Relaxed point defects in MnCo3Ti2 (R-3m)

Each is one defect in a periodic cell, named by the atoms that it adds and removes. Nearby atoms may have rearranged, and its site needn't be the most stable one. Unless it was free, the lattice is the bulk crystal's, which may come from another functional.

One Ti vacancy (Co24Mn8Ti15, net moment 39.5 μB), relaxed in r2SCAN:
47
Lattice="4.7809 8.2808 0 4.7809 -8.2808 0 0 5.5205 -7.8091" pbc="T T T"
Mn 4.781 5.524 -7.808
Mn 2.394 9.659 -7.808
Mn 7.168 9.659 -7.808
Ti 4.781 0.039 -7.318
Ti 2.424 4.121 -7.318
Ti 7.138 4.121 -7.318
Ti 4.781 8.281 -7.281
Co 4.781 -4.136 -5.858
Co 3.59 -2.073 -5.858
Co 5.972 -2.073 -5.858
Co 2.394 0.001 -5.855
Co 7.168 0.001 -5.855
Co 1.198 2.073 -5.855
Co 3.587 2.071 -5.871
Co 5.975 2.071 -5.871
Co 8.364 2.073 -5.855
Co 4.781 4.139 -5.871
Co 3.585 6.207 -5.855
Co 5.977 6.207 -5.855
Ti 4.781 8.281 -4.368
Ti 4.781 -0.123 -4.337
Ti 2.284 4.202 -4.337
Ti 7.278 4.202 -4.337
Mn 4.781 2.76 -3.91
Mn 2.411 6.912 -3.9
Mn 7.151 6.912 -3.9
Mn 4.781 11.018 -3.9
Ti 2.395 1.383 -3.418
Ti 7.167 1.383 -3.418
Ti 4.781 5.516 -3.418
Co 3.584 -0.676 -1.955
Co 5.978 -0.676 -1.955
Co 1.207 3.442 -1.955
Co 8.355 3.442 -1.955
Co 2.403 5.515 -1.955
Co 7.158 5.515 -1.955
Co 4.781 -6.897 -1.942
Co 1.199 -0.692 -1.942
Co 8.363 -0.692 -1.942
Co 4.781 1.39 -1.94
Co 3.594 3.445 -1.94
Co 5.968 3.445 -1.94
Ti 4.781 -2.76 -0.779
Ti 2.401 1.386 -0.481
Ti 7.161 1.386 -0.481
Ti 4.781 5.509 -0.481
Mn 4.781 8.281 -0.005

One Mn vacancy (Co24Mn7Ti16, net moment 36.8 μB), relaxed in r2SCAN:
47
Lattice="4.7809 8.2808 0 4.7809 -8.2808 0 0 5.5205 -7.8091" pbc="T T T"
Ti 4.781 0.023 -7.325
Ti 2.411 4.129 -7.325
Ti 7.151 4.129 -7.325
Ti 4.781 8.281 -7.236
Co 1.164 6.193 -5.975
Co 8.398 6.193 -5.975
Co 4.781 12.457 -5.975
Co 3.588 2.071 -5.866
Co 5.974 2.071 -5.866
Co 4.781 4.138 -5.866
Co 2.398 -0.008 -5.848
Co 7.164 -0.008 -5.848
Co 1.192 2.081 -5.848
Co 8.37 2.081 -5.848
Co 3.575 6.209 -5.848
Co 5.987 6.209 -5.848
Ti 4.781 0.025 -4.418
Ti 2.412 4.128 -4.418
Ti 7.149 4.128 -4.418
Ti 4.781 8.281 -4.301
Mn 2.39 -1.38 -3.905
Mn 0 2.76 -3.905
Mn 4.781 2.76 -3.905
Mn 2.39 6.901 -3.905
Ti 4.781 -2.76 -3.508
Ti 2.412 1.393 -3.391
Ti 7.149 1.393 -3.391
Ti 4.781 5.495 -3.391
Co 3.575 -0.688 -1.961
Co 5.987 -0.688 -1.961
Co 1.192 3.44 -1.961
Co 8.37 3.44 -1.961
Co 2.398 5.529 -1.961
Co 7.164 5.529 -1.961
Co 4.781 1.382 -1.943
Co 3.588 3.449 -1.943
Co 5.974 3.449 -1.943
Co 4.781 -6.937 -1.834
Co 1.164 -0.672 -1.834
Co 8.398 -0.672 -1.834
Ti 4.781 -2.76 -0.573
Ti 2.411 1.392 -0.485
Ti 7.151 1.392 -0.485
Ti 4.781 5.497 -0.485
Mn 2.39 -4.14 0
Mn 4.781 0 0
Mn 2.39 4.14 0

One Co vacancy (Co23Mn8Ti16, net moment 36.6 μB), relaxed in r2SCAN:
47
Lattice="4.7809 8.2808 0 4.7809 -8.2808 0 0 5.5205 -7.8091" pbc="T T T"
Mn 4.786 -2.722 -7.801
Mn 4.775 5.559 -7.801
Ti 4.789 0.045 -7.329
Ti 2.39 4.196 -7.29
Ti 7.171 4.198 -7.329
Ti 4.773 8.326 -7.329
Co 2.39 0 -5.857
Co 3.591 2.063 -5.866
Co 5.983 2.067 -5.876
Co 0 4.14 -5.857
Co 4.781 4.14 -5.857
Co 2.39 8.281 -5.857
Co 3.579 10.348 -5.876
Co 5.971 10.344 -5.866
Co 3.591 -2.063 -5.847
Co 5.983 -2.067 -5.838
Co 3.579 6.213 -5.838
Co 5.971 6.218 -5.847
Ti 4.789 -0.045 -4.384
Ti 2.39 4.083 -4.385
Ti 7.171 4.085 -4.423
Ti 4.773 8.236 -4.384
Mn 4.786 2.722 -3.912
Mn 7.171 6.892 -3.898
Mn 4.775 11.003 -3.912
Mn 2.39 6.799 -3.837
Ti 4.717 -2.8 -3.421
Ti 2.39 1.343 -3.435
Ti 7.171 1.325 -3.395
Ti 4.845 5.481 -3.421
Co 5.991 -4.743 -2.016
Co 2.39 -2.76 -1.952
Co 0 1.38 -1.952
Co 4.781 1.38 -1.952
Co 5.973 3.439 -1.96
Co 8.37 3.439 -1.96
Co 3.57 3.537 -2.016
Co 5.991 -0.777 -1.888
Co 1.192 -0.679 -1.944
Co 3.589 -0.679 -1.944
Co 3.57 7.504 -1.888
Ti 4.717 -2.721 -0.483
Ti 2.39 1.436 -0.51
Ti 7.171 1.417 -0.469
Ti 4.845 5.56 -0.483
Mn 7.171 -4.038 -0.068
Mn 2.39 -4.131 -0.007
